Relaxed structures: P42/mnm TiO2(110) on P63/mmc MoSe2(0001)

2 cells of TiO2(110) on 4 of MoSe2(0001), with [001] along [1-100]; the film is strained by +2.0% and −3.1% in the plane and +1.2% along its normal. The learned potential PET-MAD placed the film on the substrate, for up to three pairs of terminations. DFT then relaxed up to 6 Å on each side of the interface, with the rest of the substrate held and the rest of the film rigid, and the same atoms of each slab alone.

The strained slab of P42/mnm TiO2(110) alone (48 O and 24 Ti atoms), relaxed in r2SCAN+rVV10:
72
Lattice="0 5.733 0 -6.6199 0 0 0 0 32" pbc="T T F"
O -4.123 1.435 6.529
O -4.124 4.302 6.529
O -6.194 0.002 7.649
Ti -4.131 0.002 7.63
O -6.195 2.868 7.649
Ti -4.131 2.869 7.63
O -2.056 0.002 7.655
O -2.056 2.869 7.655
Ti -0.82 1.436 7.974
Ti -0.816 4.302 7.974
O -4.121 1.435 9.099
O -4.121 4.302 9.099
O -0.805 1.436 9.795
O -0.804 4.302 9.795
Ti -4.027 1.436 10.968
Ti -4.027 4.303 10.968
O -5.433 0.003 11.085
O -2.795 0.003 11.072
O -5.433 2.869 11.086
O -2.795 2.869 11.072
Ti -0.673 0.003 11.155
Ti -0.672 2.87 11.155
O -0.81 1.436 12.361
O -0.81 4.303 12.361
O -4.117 1.436 13.073
O -4.117 4.303 13.073
O -6.133 0.008 14.357
Ti -4.117 0.003 14.359
Ti -0.808 1.437 14.359
O -6.133 2.874 14.357
Ti -4.117 2.869 14.359
O -2.103 2.865 14.359
Ti -0.808 4.303 14.359
O -2.103 5.731 14.359
O -4.12 1.436 15.644
O -4.12 4.303 15.644
O -0.807 1.436 16.356
O -0.807 4.303 16.356
O -2.823 0.008 17.64
Ti -0.807 0.003 17.642
Ti -4.118 1.437 17.642
O -5.413 2.865 17.643
O -2.823 2.874 17.64
Ti -0.807 2.869 17.642
Ti -4.118 4.303 17.642
O -5.413 5.731 17.643
O -0.81 1.436 18.928
O -0.81 4.303 18.928
O -4.117 1.436 19.64
O -4.117 4.303 19.64
Ti -3.973 0.004 20.838
Ti -3.973 2.871 20.838
O -6.1 0.002 20.934
O -2.117 0.001 20.922
O -6.1 2.869 20.934
O -2.117 2.867 20.922
Ti -0.713 1.442 21.04
Ti -0.713 4.308 21.04
O -4.111 1.435 22.193
O -4.111 4.302 22.193
O -0.814 1.437 22.909
O -0.814 4.303 22.909
Ti -4.128 1.434 24.007
Ti -4.128 4.301 24.007
O -5.365 2.864 24.329
O -2.88 2.865 24.339
O -5.365 5.731 24.329
O -2.88 5.732 24.339
Ti -0.825 2.863 24.377
Ti -0.825 5.729 24.377
O -0.81 1.432 25.478
O -0.81 4.298 25.478
